Relaxed surfaces of TiNi4As2 (P42/mnm)

Miller indices refer to the conventional cell with roughly a = 6.9 Å, c = 3.7 Å. A slab's termination, or an adsorbate's site, needn't be the most stable one. Unless it was free, the lattice is the bulk crystal's, which may come from another functional.

A (221) slab (24 As, 48 Ni and 12 Ti atoms, net moment 7.5 μB), relaxed in r2SCAN with the first 30 atoms held:
84
Lattice="9.7809 0 0 4.8905 8.878 0 0 0 26.6723" pbc="T T F"
As 4.89 1.925 11.159
Ti 9.781 6.184 11.432
As 9.781 1.565 11.704
Ni 8.541 3.467 12.186
Ni 11.021 3.467 12.186
Ni 2.126 1.081 12.438
Ni 7.654 1.081 12.438
Ni 7.017 5.501 12.466
Ni 12.545 5.501 12.466
Ti 4.89 7.73 12.452
As 7.662 7.73 12.452
As 11.9 7.73 12.452
Ni 3.651 3.115 12.718
Ni 6.13 3.115 12.718
As 4.89 5.017 13.2
Ti 4.89 0.398 13.472
As 9.781 4.657 13.745
Ni 8.541 6.559 14.227
Ni 11.021 6.559 14.227
As 2.772 1.944 14.493
As 7.009 1.944 14.493
Ti 9.781 1.944 14.493
Ni 7.654 4.173 14.478
Ni 11.907 4.173 14.478
Ni 7.017 8.593 14.507
Ni 12.545 8.593 14.507
Ni 3.651 6.208 14.759
Ni 6.13 6.208 14.759
As 4.89 8.109 15.241
Ti 4.89 3.49 15.513
As 4.89 4.382 7.566
Ti 4.89 8.794 7.947
As 2.013 1.672 8.151
As 7.768 1.672 8.151
Ni 3.632 6.285 8.211
Ni 6.149 6.285 8.211
Ni 2.84 3.835 8.384
Ni 6.941 3.835 8.384
Ni 7.529 8.314 8.38
Ni 12.033 8.314 8.38
Ti 4.89 1.792 8.623
Ni 8.55 5.94 8.701
Ni 11.012 5.94 8.701
As 9.781 7.912 8.733
Ti 9.781 3.016 9.485
As 4.89 7.224 9.917
Ni 1.243 0.376 10.133
Ni 8.538 0.376 10.133
Ni 2.721 2.363 10.376
Ni 7.06 2.363 10.376
Ti 4.89 4.574 10.367
As 7.706 4.629 10.379
As 11.856 4.629 10.379
Ni 7.088 6.887 10.417
Ni 12.474 6.887 10.417
Ni 8.563 8.872 10.617
Ni 10.999 8.872 10.617
As 9.781 7.814 15.702
Ni 3.672 0.846 16.311
Ni 6.109 0.846 16.311
Ni 1.989 2.773 16.5
Ni 7.792 2.773 16.5
As 7.038 5.04 16.536
As 12.524 5.04 16.536
Ni 7.665 7.3 16.503
Ni 11.897 7.3 16.503
Ti 9.781 4.99 16.641
Ni 1.267 0.369 16.805
Ni 8.514 0.369 16.805
Ti 4.89 6.598 17.438
As 9.781 2.122 17.559
As 4.89 1.839 18.182
Ni 3.669 3.804 18.156
Ni 6.112 3.804 18.156
Ti 9.781 7.974 18.264
Ni 2.654 1.445 18.497
Ni 7.127 1.445 18.497
Ni 7.757 5.917 18.531
Ni 11.805 5.917 18.531
Ni 8.493 3.62 18.672
Ni 11.069 3.62 18.672
As 6.972 8.054 18.675
As 12.589 8.054 18.675
As 9.781 5.424 19.448
